Relaxed structures from a DFT study of these cases:
- an O vacancy near the interface of amorphous Al2O3 on amorphous InGaZnO4
- an O vacancy with added 2 H near the interface of amorphous Al2O3 on amorphous InGaZnO4

They can include metastable forms and reference structures, such as a clean host or a free molecule. Learned potentials proposed many of the starting structures, and made any amorphous part.

A periodic cell (Al52Ga20H2In20O157Zn20, charge +2), relaxed in r2SCAN:
271
Lattice="11 0 0 0 11 0 0 0 25.6374" pbc="T T T"
O 7.571 9.485 0.232
O 0.277 9.926 0.25
Ga 8.301 3.743 0.304
In 2.583 3.961 0.504
O 5.691 7.198 0.642
Zn 6.946 0.256 0.69
Zn 3.549 0.545 0.679
O 8.989 5.328 1.045
In 9.412 9.098 1.047
Ga 5.703 5.316 1.055
In 3.584 7.527 1.088
O 1.403 7.729 1.144
O 5.867 3.241 1.175
In 10.963 6.15 1.151
O 3.852 5.39 1.359
O 9.086 2.668 1.617
Zn 10.99 2.915 1.643
O 3.336 9.842 1.63
O 0.422 0.988 1.747
O 3.115 2.208 1.653
Zn 1.46 9.651 1.844
O 0.941 4.494 2.183
O 5.827 0.295 2.374
O 9.652 7.547 2.522
O 8.782 10.61 2.47
Ga 5.768 2.128 2.563
O 6.413 5.607 2.836
Zn 8.445 5.832 2.873
Ga 10.36 0.323 3.067
O 4.316 7.744 3.101
Ga 2.851 2.036 3.443
Zn 8.844 2.901 3.507
O 0.389 9.747 3.497
In 4.264 9.924 3.515
O 1.061 6.739 3.731
O 7.135 2.119 3.829
O 4.596 2.717 3.898
Zn 4.971 4.744 3.89
Ga 1.353 4.902 3.973
Ga 10.729 7.993 3.963
In 7.38 10.964 4.137
O 9.356 4.596 4.208
O 2.925 0.412 4.259
O 1.648 3.04 4.345
Zn 2.881 7.152 4.27
In 6.042 7.391 4.279
O 10.1 1.482 4.474
O 3.219 5.223 4.578
O 5.998 9.474 4.556
O 7.941 6.999 4.963
Zn 1.575 10.2 5.03
O 2.944 8.861 5.138
Ga 5.785 2.506 5.465
O 6.171 4.33 5.457
O 8.74 10.093 5.495
Zn 0.175 2.955 5.614
O 10.667 8.162 5.77
O 0.879 4.919 5.925
In 8.258 5.099 5.864
O 6.787 1.092 6.071
O 5.075 6.878 6.116
In 2.851 4.09 6.392
In 9.802 0.54 6.46
O 4.252 2.397 6.62
In 8.68 8.271 6.579
Zn 0.295 6.559 6.714
O 0.827 10.766 6.736
In 3.875 8.32 6.926
Zn 2.847 0.96 7.016
O 9.822 2.621 6.993
O 1.587 2.53 7.143
Zn 5.636 5.43 7.313
O 4.21 10.425 7.286
O 9.387 6.339 7.352
O 1.747 7.694 7.625
In 6.392 10.836 7.648
O 7.407 4.476 7.681
O 7.079 8.846 7.807
Ga 0.839 9.315 7.896
O 4.032 4.544 8.102
O 8.479 0.472 8.188
In 8.066 2.588 8.221
Ga 4.456 2.715 8.595
In 0.295 3.054 8.709
O 10.149 9.073 8.652
O 6.15 1.921 8.759
Zn 8.422 5.597 8.937
O 4.197 8.333 9.035
O 3.369 1.175 9.089
Ga 3.895 10.239 9.193
O 5.99 6.121 9.251
O 1.979 9.798 9.341
O 9.384 3.825 9.464
O 10.983 1.196 9.589
Zn 2.262 7.607 9.589
In 6.305 8.176 9.638
O 5.723 10.379 9.795
In 9.445 10.909 9.96
Zn 1.699 0.575 10.092
O 1.631 3.885 10.075
Ga 10.014 7.889 10.138
Ga 4.679 5.274 10.224
O 8.334 7.079 10.216
O 4.509 3.423 10.42
O 0.504 6.896 10.404
Zn 6.239 1.196 10.571
O 3.21 6.367 10.739
O 8.194 1.329 10.948
Ga 2.873 3.007 11.237
O 9.775 9.349 11.308
In 9.23 3.084 11.403
In 1.22 5.312 11.648
O 2.292 1.356 11.736
O 3.387 9.279 11.822
Zn 7.479 6.342 11.913
O 5.451 5.851 11.983
Ga 4.24 7.445 11.958
O 5.908 8.426 11.967
O 5.292 1.144 12.224
H 10.533 0.635 12.349
O 10.984 3.378 12.306
O 8.226 4.609 12.375
Zn 4.965 10.27 12.377
O 2.803 4.191 12.64
H 8.053 1.158 12.671
Ga 0.936 1.084 12.942
Ga 9.805 8.874 13.085
O 8.293 7.747 13.223
Ga 2.294 9.014 13.326
Zn 4.456 4.796 13.387
O 0.532 8.176 13.411
O 3.258 7.268 13.474
O 7.937 1.577 13.562
O 0.308 5.492 13.574
Ga 6.012 1.874 13.695
Ga 6.677 8.416 13.793
O 6.089 3.676 13.906
O 1.599 10.658 13.907
Al 7.792 4.233 14.02
Al 10.961 3.817 14.079
O 6.217 10.159 14.102
O 0.574 2.124 14.418
O 9.562 9.969 14.546
Al 0.561 6.849 14.607
O 9.273 3.549 14.842
In 9.446 1.023 15.029
O 7.464 5.652 15.011
O 3.11 9.127 15.117
O 5.719 7.585 15.244
O 4.164 5.604 15.285
Al 3.629 7.418 15.295
O 5.385 1.438 15.398
O 1.95 6.636 15.619
O 10.178 7.204 15.631
Al 1.982 10.363 15.668
Al 6.199 10.886 15.718
O 3.04 3.306 15.752
O 0.612 4.144 15.903
Al 5.832 5.73 15.86
Al 2.447 4.959 16.02
Al 9.848 8.96 16.027
Al 1.362 2.424 16.1
Al 8.594 6.517 16.134
O 7.849 0.266 16.281
O 2.248 0.942 16.312
O 8.183 8.301 16.337
Al 4.585 2.733 16.417
O 0.452 9.664 16.384
O 10.521 1.828 16.664
Al 9.757 3.514 16.735
O 5.751 4.098 16.743
O 5.505 9.718 16.821
Al 6.528 8.236 16.959
O 8.905 5.083 17.153
O 8.05 2.747 17.297
O 6.724 6.399 17.347
O 3.935 7.577 17.275
Al 7.266 4.268 17.65
O 2.718 10.109 17.684
O 2.476 5.151 17.791
Al 7.876 1.097 17.857
O 4.284 1.926 17.933
Al 4.161 9.231 17.857
O 1.539 2.569 18.048
Al 0.973 9.559 18.106
Al 2.623 1.016 18.161
Al 2.714 6.803 18.338
O 10.311 3.503 18.528
O 1.371 7.903 18.529
O 10.202 9.076 18.606
O 6.444 0.485 18.661
Al 10.869 1.761 18.67
Al 1.167 4.263 18.696
O 6.753 8.477 18.73
O 0.881 0.196 18.835
O 9.305 0.783 18.824
O 0.133 5.714 18.91
Al 7.214 6.768 19.172
O 7.47 4.727 19.338
Al 9.466 5.022 19.255
O 8.955 6.804 19.293
Al 10.71 7.412 19.285
Al 5.094 1.482 19.491
O 4.537 9.294 19.635
Al 9.466 10.262 19.702
Al 6.36 9.931 19.826
O 3.333 0.848 19.888
O 3.447 6.689 19.943
O 5.939 6.361 20.34
O 1.902 4.211 20.365
O 0.453 1.911 20.453
O 5.984 2.776 20.453
O 7.974 10.144 20.537
Al 0.968 0.188 20.734
Al 6.14 4.598 20.806
Al 4.832 7.729 20.753
O 2.045 9.736 20.845
O 5.55 0.321 20.898
O 9.767 4.7 20.974
O 0.102 7.456 21.014
Al 3.743 10.428 20.967
Al 2.95 5.454 21.094
O 10.439 10.367 21.114
Al 1.304 2.975 21.506
O 6.192 8.745 21.468
O 4.385 4.556 21.652
Al 6.595 1.634 21.829
Al 0.058 5.769 21.849
Al 1.65 8.163 21.789
O 3.603 8.242 22.004
O 1.827 6.274 22.176
Al 7.576 9.59 22.168
O 8.257 2.329 22.256
O 7.184 4.849 22.304
Al 8.859 4.175 22.41
O 1.002 0.473 22.543
O 2.703 2.442 22.516
O 0.455 3.977 22.649
O 3.858 10.911 22.775
Al 4.146 3.358 22.936
Al 10.604 10.241 22.897
O 6.984 0.092 23.02
O 9.058 9.071 23.013
O 5.607 2.377 23.137
O 9.792 5.928 23.123
Al 2.471 0.844 23.322
O 0.768 8.859 23.286
O 5.022 6.443 23.586
Al 4.147 7.917 23.636
Al 6.576 5.765 23.706
Al 9.283 7.456 23.783
Al 5.345 10.836 23.756
Al 8.704 1.712 23.876
O 10.002 0.531 24.202
O 9.318 3.529 24.203
O 7.578 7.167 24.198
O 5.366 9.127 24.247
Al 0.102 3.948 24.341
O 4.07 3.485 24.701
O 2.839 8.065 24.778
O 2.146 0.538 24.982
Al 5.72 2.648 25.028
Al 1.054 8.406 25.022
O 6.695 4.611 25.089
O 5.201 0.813 25.249
O 7.507 1.954 25.189
O 1.016 5.161 25.212
O 10.278 7.672 25.241
Al 6.561 8.231 25.201
O 0.59 2.592 25.357
Al 0.444 0.76 25.513

A periodic cell (Al52Ga20H2In20O157Zn20, charge +3, net moment 1 μB), relaxed in r2SCAN:
271
Lattice="11 0 0 0 11 0 0 0 25.6374" pbc="T T T"
O 7.556 9.485 0.224
O 0.259 9.918 0.24
Ga 8.293 3.752 0.305
In 2.574 3.951 0.504
O 5.675 7.19 0.646
Zn 6.958 0.262 0.703
Zn 3.538 0.539 0.678
In 9.394 9.092 1.032
Ga 5.688 5.307 1.06
O 8.969 5.322 1.097
In 3.562 7.514 1.091
O 5.844 3.238 1.171
In 10.942 6.145 1.157
O 1.381 7.725 1.151
O 3.836 5.379 1.364
O 9.083 2.656 1.599
Zn 10.984 2.908 1.633
O 3.304 9.849 1.644
O 0.412 0.98 1.74
O 3.096 2.198 1.67
Zn 1.431 9.652 1.841
O 0.927 4.484 2.191
O 5.792 0.29 2.38
O 8.74 10.633 2.426
O 9.621 7.56 2.525
Ga 5.714 2.129 2.556
O 6.385 5.585 2.85
Zn 8.435 5.837 2.928
Ga 10.316 0.332 3.041
O 4.273 7.736 3.1
Ga 2.806 2.035 3.458
Zn 8.787 2.909 3.468
O 0.35 9.761 3.495
In 4.22 9.921 3.526
O 1.01 6.738 3.741
O 7.092 2.133 3.813
O 4.553 2.724 3.902
Zn 4.934 4.738 3.899
Ga 1.327 4.905 3.972
Ga 10.696 8.012 3.96
In 7.314 10.952 4.09
O 2.896 0.424 4.307
O 9.363 4.541 4.265
Zn 2.832 7.158 4.253
In 6.01 7.362 4.254
O 1.624 3.046 4.392
O 10.069 1.493 4.453
O 3.184 5.236 4.586
O 5.958 9.438 4.551
O 7.916 6.925 4.926
Zn 1.522 10.209 5.034
O 2.892 8.864 5.13
O 8.7 10.065 5.413
Ga 5.736 2.493 5.457
O 6.133 4.314 5.492
Zn 0.052 3.025 5.566
O 10.625 8.178 5.773
O 0.833 4.931 5.938
In 8.229 5.035 5.906
O 6.685 1.027 5.995
O 5.072 6.873 6.119
In 9.722 0.542 6.382
In 2.789 4.092 6.384
In 8.614 8.243 6.503
O 4.183 2.407 6.611
Zn 0.25 6.576 6.706
O 0.764 10.787 6.745
In 3.873 8.336 6.884
Zn 2.792 0.969 6.964
O 9.725 2.627 6.988
O 1.535 2.544 7.189
Zn 5.616 5.399 7.3
O 4.155 10.452 7.266
O 9.342 6.339 7.352
O 1.706 7.722 7.619
In 6.351 10.834 7.609
O 7.391 4.437 7.74
O 7.062 8.851 7.768
Ga 0.807 9.341 7.906
O 8.449 0.442 8.104
O 3.983 4.557 8.109
In 8.018 2.553 8.378
Ga 4.384 2.722 8.571
In 0.135 2.984 8.638
O 6.05 1.905 8.728
O 10.159 9.096 8.745
Zn 8.431 5.599 8.969
O 4.198 8.355 8.991
O 3.324 1.195 9.129
O 6.019 6.138 9.24
Ga 3.873 10.263 9.161
O 1.973 9.832 9.353
Zn 2.292 7.659 9.527
O 9.357 3.823 9.58
In 6.321 8.191 9.598
O 10.912 1.243 9.757
O 5.701 10.365 9.769
In 9.389 10.88 9.902
Zn 1.665 0.601 10.098
O 1.429 3.929 10.139
Ga 4.726 5.311 10.232
O 8.383 7.114 10.254
Ga 10.057 7.95 10.258
O 4.408 3.476 10.424
Zn 6.12 1.168 10.558
O 8.073 1.392 10.62
O 0.618 7.063 10.559
H 0.68 4.087 10.745
O 3.297 6.481 10.712
Ga 2.828 3.137 11.306
O 9.821 9.448 11.41
In 8.901 3.006 11.532
O 2.044 1.545 11.745
O 3.462 9.316 11.897
H 0.386 2.776 11.996
O 5.473 5.895 11.98
Zn 7.544 6.389 11.967
Ga 4.36 7.521 11.965
O 5.998 8.469 12.011
In 1.645 6.064 12.107
O 5.25 1.187 12.251
O 10.786 3.473 12.3
O 8.191 4.662 12.451
Zn 5.06 10.297 12.457
O 2.782 4.354 12.654
Ga 1.005 1.056 13.189
Ga 9.837 8.919 13.184
O 8.364 7.751 13.281
Zn 4.495 4.829 13.407
O 3.171 7.185 13.374
Ga 2.34 9.018 13.355
O 0.581 8.165 13.477
O 7.95 2.107 13.61
Ga 6.06 1.939 13.682
O 0.352 5.59 13.674
Ga 6.77 8.44 13.863
O 5.993 3.75 13.971
O 1.669 10.629 13.989
Al 7.811 4.085 14.077
O 6.307 10.194 14.114
Al 0.052 3.945 14.186
O 0.99 2.445 14.326
O 9.592 9.964 14.665
Al 0.55 6.916 14.799
In 9.309 1.061 14.941
O 9.423 3.705 14.902
O 7.501 5.583 15.047
O 3.209 9.106 15.073
O 5.726 7.577 15.221
O 4.185 5.635 15.311
O 5.406 1.444 15.381
Al 3.689 7.415 15.361
O 2.011 6.682 15.684
Al 6.201 10.904 15.733
O 3.113 3.346 15.816
Al 5.876 5.68 15.85
O 10.187 7.224 15.809
Al 2.095 10.327 15.762
O 0.705 4.226 16.003
Al 1.449 2.47 16.109
Al 2.504 4.984 16.089
Al 8.577 6.503 16.183
Al 9.855 8.994 16.232
O 7.845 0.271 16.283
O 2.299 0.955 16.306
O 8.149 8.308 16.313
Al 4.64 2.728 16.426
O 0.559 9.598 16.374
O 10.579 1.848 16.511
Al 9.804 3.522 16.735
O 5.78 4.089 16.777
O 5.511 9.718 16.813
Al 6.52 8.226 16.965
O 8.923 5.077 17.218
O 8.087 2.738 17.271
O 6.74 6.402 17.343
O 3.974 7.591 17.31
O 2.768 10.097 17.644
Al 7.295 4.246 17.671
Al 7.898 1.099 17.853
O 4.327 1.909 17.936
O 2.532 5.168 17.853
Al 4.215 9.237 17.903
O 1.568 2.562 18.052
Al 1.024 9.551 18.097
Al 2.667 1.033 18.161
Al 2.748 6.82 18.382
O 10.34 3.473 18.519
O 10.167 9.075 18.453
O 1.388 7.912 18.563
O 6.476 0.48 18.667
Al 10.913 1.751 18.669
Al 1.182 4.27 18.689
O 6.748 8.476 18.732
O 0.918 0.179 18.814
O 9.353 0.767 18.771
O 0.133 5.709 18.868
Al 9.471 5.02 19.23
Al 7.216 6.764 19.18
O 8.961 6.819 19.287
Al 10.715 7.395 19.257
O 7.475 4.724 19.352
Al 5.122 1.477 19.502
O 4.553 9.298 19.663
Al 9.479 10.244 19.658
Al 6.38 9.928 19.843
O 3.357 0.839 19.883
O 3.461 6.703 19.985
O 0.473 1.888 20.443
O 1.886 4.218 20.372
O 5.949 6.36 20.352
O 6 2.773 20.458
O 8.004 10.142 20.528
Al 0.991 0.17 20.723
Al 6.145 4.595 20.816
Al 4.851 7.725 20.794
O 2.07 9.728 20.833
O 5.572 0.319 20.903
O 9.775 4.702 20.951
O 0.113 7.454 20.983
Al 3.761 10.428 20.984
Al 2.951 5.448 21.108
O 10.472 10.313 21.061
Al 1.293 2.972 21.505
O 6.217 8.749 21.471
O 4.384 4.543 21.653
Al 6.606 1.638 21.841
Al 0.057 5.772 21.835
Al 1.66 8.158 21.783
O 3.612 8.257 22.022
O 1.822 6.274 22.181
Al 7.594 9.601 22.169
O 8.268 2.332 22.258
O 7.189 4.845 22.309
Al 8.872 4.186 22.404
O 1.001 0.453 22.527
O 2.69 2.438 22.514
O 0.432 3.967 22.646
O 3.865 10.922 22.777
Al 4.14 3.346 22.937
Al 10.609 10.227 22.872
O 6.991 0.092 23.025
O 9.072 9.07 23.003
O 5.606 2.374 23.14
O 9.781 5.931 23.099
Al 2.464 0.838 23.319
O 0.769 8.847 23.276
O 5.023 6.445 23.57
Al 6.576 5.763 23.708
Al 4.14 7.914 23.653
Al 9.276 7.453 23.776
Al 5.349 10.836 23.766
Al 8.707 1.718 23.881
O 10.005 0.531 24.184
O 9.314 3.539 24.214
O 7.574 7.169 24.199
Al 0.1 3.94 24.343
O 5.355 9.127 24.255
O 4.06 3.476 24.7
O 2.826 8.052 24.786
O 2.138 0.524 24.977
Al 5.714 2.641 25.03
Al 1.041 8.396 25.019
O 6.691 4.615 25.096
O 7.502 1.954 25.189
O 1.001 5.156 25.221
O 10.269 7.659 25.235
Al 6.548 8.225 25.205
O 5.198 0.811 25.259
O 0.595 2.583 25.352
Al 0.434 0.75 25.503

A periodic cell (Al52Ga20H2In20O157Zn20), relaxed in r2SCAN:
271
Lattice="11 0 0 0 11 0 0 0 25.6374" pbc="T T T"
O 7.587 9.494 0.189
O 0.295 9.928 0.21
Ga 8.303 3.781 0.305
In 2.574 3.962 0.49
O 5.693 7.182 0.604
Zn 7.032 0.276 0.749
Zn 3.569 0.562 0.702
In 9.424 9.111 1.028
Ga 5.691 5.303 1.056
O 8.974 5.363 1.06
In 3.579 7.532 1.074
O 1.401 7.74 1.124
O 5.844 3.244 1.153
In 10.961 6.163 1.193
O 3.838 5.399 1.305
O 3.074 2.227 1.645
O 9.089 2.693 1.587
Zn 10.992 2.908 1.64
O 3.333 9.828 1.583
O 0.397 0.981 1.722
Zn 1.456 9.667 1.842
O 0.945 4.479 2.176
O 5.801 0.32 2.347
O 8.737 10.673 2.371
O 9.626 7.583 2.509
Ga 5.763 2.155 2.568
O 6.383 5.576 2.828
Zn 8.427 5.861 2.919
Ga 10.315 0.338 3.051
O 4.277 7.722 3.075
Ga 2.804 2.07 3.444
Zn 8.842 2.926 3.493
O 0.351 9.766 3.469
In 4.238 9.913 3.489
O 1.002 6.744 3.67
O 7.142 2.148 3.794
O 4.558 2.732 3.879
Zn 4.938 4.753 3.925
Ga 1.297 4.904 3.978
Ga 10.696 8.019 3.967
In 7.323 10.976 4.101
O 2.878 0.403 4.151
O 9.37 4.607 4.213
Zn 2.824 7.162 4.241
In 6.01 7.359 4.27
O 10.084 1.522 4.439
O 1.606 3.042 4.399
O 5.985 9.429 4.478
O 3.167 5.24 4.56
O 7.923 6.94 4.929
Zn 1.554 10.243 5.011
O 2.908 8.878 5.091
O 8.743 10.102 5.387
Ga 5.662 2.502 5.489
O 6.116 4.307 5.491
Zn 0.117 3.031 5.694
O 10.64 8.195 5.772
O 6.538 0.974 5.917
O 0.825 4.979 5.903
In 8.262 5.041 5.904
O 5.03 6.869 6.105
In 9.743 0.59 6.399
In 2.779 4.177 6.425
In 8.614 8.287 6.52
O 4.096 2.436 6.609
O 0.823 10.842 6.725
Zn 0.235 6.592 6.752
In 3.848 8.349 6.89
O 9.721 2.678 7.023
Zn 2.675 1.01 7.078
O 1.495 2.672 7.287
Zn 5.628 5.431 7.308
O 4.099 10.464 7.288
O 9.338 6.365 7.363
O 1.719 7.732 7.593
In 6.287 10.866 7.616
O 7.377 4.458 7.719
O 7.002 8.878 7.743
Ga 0.791 9.347 7.854
O 8.382 0.473 8.057
O 3.987 4.587 8.149
In 8.012 2.583 8.39
Ga 4.342 2.731 8.577
O 10.11 9.103 8.642
O 6.012 1.91 8.669
In 0.153 3.12 8.821
Zn 8.389 5.617 8.967
O 4.171 8.359 9.009
O 3.251 1.217 9.122
O 6.004 6.144 9.239
Ga 3.82 10.268 9.184
O 1.919 9.83 9.337
Zn 2.275 7.708 9.544
O 9.293 3.876 9.623
In 6.306 8.212 9.602
O 10.845 1.247 9.727
O 5.61 10.404 9.846
In 9.31 10.88 9.858
Zn 1.576 0.587 10.098
Ga 4.702 5.28 10.198
O 8.344 7.128 10.246
Ga 10.021 7.947 10.155
O 4.423 3.429 10.429
O 1.363 3.864 10.443
O 0.568 7.03 10.421
Zn 6.062 1.241 10.541
O 8.012 1.415 10.601
O 3.252 6.433 10.699
Ga 2.846 3.003 11.339
O 9.833 9.427 11.341
In 8.875 2.997 11.535
H 0.355 3.392 11.612
In 1.497 5.644 11.704
O 2.147 1.36 11.767
O 3.393 9.286 11.846
Zn 7.507 6.353 11.929
O 5.458 5.883 11.954
Ga 4.291 7.483 11.959
O 5.925 8.469 12.02
O 5.208 1.197 12.26
Zn 5.017 10.296 12.315
O 10.746 3.178 12.38
O 8.17 4.649 12.479
O 2.839 4.255 12.677
H 10.347 0.793 13.077
Ga 0.96 1.113 13.132
Ga 9.817 8.866 13.089
O 8.319 7.729 13.254
Ga 2.311 9.016 13.333
Zn 4.493 4.841 13.393
O 0.565 8.156 13.412
O 0.414 5.48 13.517
O 3.254 7.224 13.451
Ga 6.017 1.929 13.693
O 7.905 2.095 13.659
Ga 6.714 8.441 13.8
O 5.969 3.74 14.005
O 1.587 10.628 13.973
Al 0.073 3.868 14.125
Al 7.797 4.037 14.086
O 6.294 10.197 14.097
O 1.065 2.426 14.355
Al 0.609 6.827 14.603
O 9.548 9.908 14.582
In 9.312 1.017 14.893
O 9.444 3.685 14.881
O 7.501 5.528 15.079
O 3.161 9.117 15.104
O 5.775 7.569 15.244
O 4.189 5.627 15.339
Al 3.665 7.407 15.299
O 5.399 1.428 15.41
O 1.985 6.645 15.637
O 10.219 7.153 15.611
Al 2.023 10.329 15.719
Al 6.204 10.884 15.713
O 3.123 3.333 15.857
Al 5.871 5.672 15.867
O 0.695 4.206 16.012
Al 9.885 8.911 16.026
Al 1.47 2.454 16.104
Al 2.506 4.976 16.075
Al 8.648 6.452 16.106
O 7.854 0.248 16.268
O 2.29 0.925 16.328
Al 4.649 2.715 16.446
O 8.239 8.228 16.372
O 0.496 9.594 16.404
O 10.573 1.816 16.489
Al 9.843 3.514 16.701
O 5.782 4.072 16.807
O 5.542 9.698 16.817
Al 6.566 8.2 16.948
O 8.961 5.08 17.213
O 8.104 2.739 17.252
O 3.963 7.578 17.29
O 6.721 6.372 17.376
Al 7.32 4.255 17.65
O 2.747 10.077 17.681
Al 7.918 1.094 17.826
O 2.529 5.161 17.845
Al 4.207 9.221 17.862
O 4.321 1.883 17.951
O 1.571 2.544 18.059
Al 0.998 9.527 18.126
Al 2.66 0.993 18.166
Al 2.76 6.811 18.366
O 10.351 3.462 18.509
O 1.399 7.88 18.566
O 10.231 9.055 18.63
O 6.498 0.48 18.661
Al 10.92 1.742 18.665
Al 1.189 4.259 18.677
O 6.791 8.471 18.724
O 0.916 0.176 18.832
O 9.357 0.767 18.779
O 0.144 5.695 18.905
Al 9.485 4.998 19.24
Al 7.239 6.758 19.165
O 7.505 4.685 19.349
O 8.974 6.786 19.335
Al 10.724 7.388 19.299
Al 5.128 1.452 19.5
O 4.574 9.279 19.636
Al 9.496 10.261 19.698
Al 6.398 9.918 19.819
O 3.354 0.813 19.901
O 3.487 6.691 19.97
O 5.971 6.341 20.333
O 1.91 4.21 20.363
O 0.482 1.896 20.452
O 6.01 2.75 20.456
O 8.006 10.155 20.538
Al 1.005 0.177 20.735
Al 6.171 4.575 20.792
Al 4.877 7.712 20.768
O 2.058 9.712 20.831
O 5.58 0.294 20.893
O 9.803 4.665 20.964
O 0.125 7.433 21.022
Al 3.767 10.385 20.984
Al 2.977 5.439 21.091
O 10.465 10.373 21.111
Al 1.321 2.971 21.503
O 6.241 8.725 21.455
O 4.408 4.528 21.627
Al 6.617 1.613 21.835
Al 0.087 5.75 21.848
Al 1.67 8.153 21.789
O 3.64 8.284 21.994
O 1.865 6.272 22.176
Al 7.603 9.59 22.167
O 8.277 2.318 22.252
O 7.202 4.838 22.293
Al 8.873 4.171 22.4
O 1.039 0.458 22.54
O 2.724 2.433 22.497
O 0.493 3.982 22.655
O 3.885 10.911 22.777
Al 4.169 3.344 22.924
Al 10.627 10.241 22.896
O 6.995 0.08 23.016
O 9.085 9.067 23.001
O 5.627 2.368 23.129
O 9.801 5.923 23.1
Al 2.501 0.846 23.325
O 0.786 8.852 23.272
O 5.036 6.441 23.502
Al 4.163 7.913 23.628
Al 6.585 5.762 23.69
Al 9.296 7.449 23.774
Al 5.365 10.831 23.777
Al 8.724 1.727 23.884
O 10.02 0.54 24.18
O 9.328 3.541 24.188
O 7.586 7.168 24.172
O 5.378 9.116 24.238
Al 0.107 3.961 24.344
O 4.075 3.481 24.679
O 2.842 8.039 24.748
O 2.169 0.556 24.982
Al 5.726 2.633 25.027
Al 1.06 8.396 25.015
O 6.702 4.614 25.072
O 5.21 0.816 25.247
O 7.518 1.956 25.181
O 0.999 5.179 25.218
O 10.286 7.669 25.224
Al 6.578 8.23 25.195
O 0.598 2.596 25.337
Al 0.462 0.764 25.505
